Relaxed structures from a DFT study of TaI5 (Pnma)

They can include metastable forms and reference structures, such as a clean host or a free molecule. Learned potentials proposed many of the starting structures, and made any amorphous part.

A crystal (TaI5), relaxed in rev-vdW-DF2:
{"group": "Pnma", "cell": {"a": 14.104, "b": 20.193, "c": 6.619}, "sites": [["I", "4c", 0.0479, 0.25, 0.7668], ["I", "4c", 0.2035, 0.25, 0.2339], ["I", "8d", 0.0316, 0.6512, 0.7624], ["I", "8d", 0.0413, 0.0562, 0.7479], ["I", "8d", 0.2093, 0.0561, 0.2541], ["I", "8d", 0.2172, 0.6508, 0.2634], ["Ta", "8d", 0.1256, 0.1397, 0.0005]]}
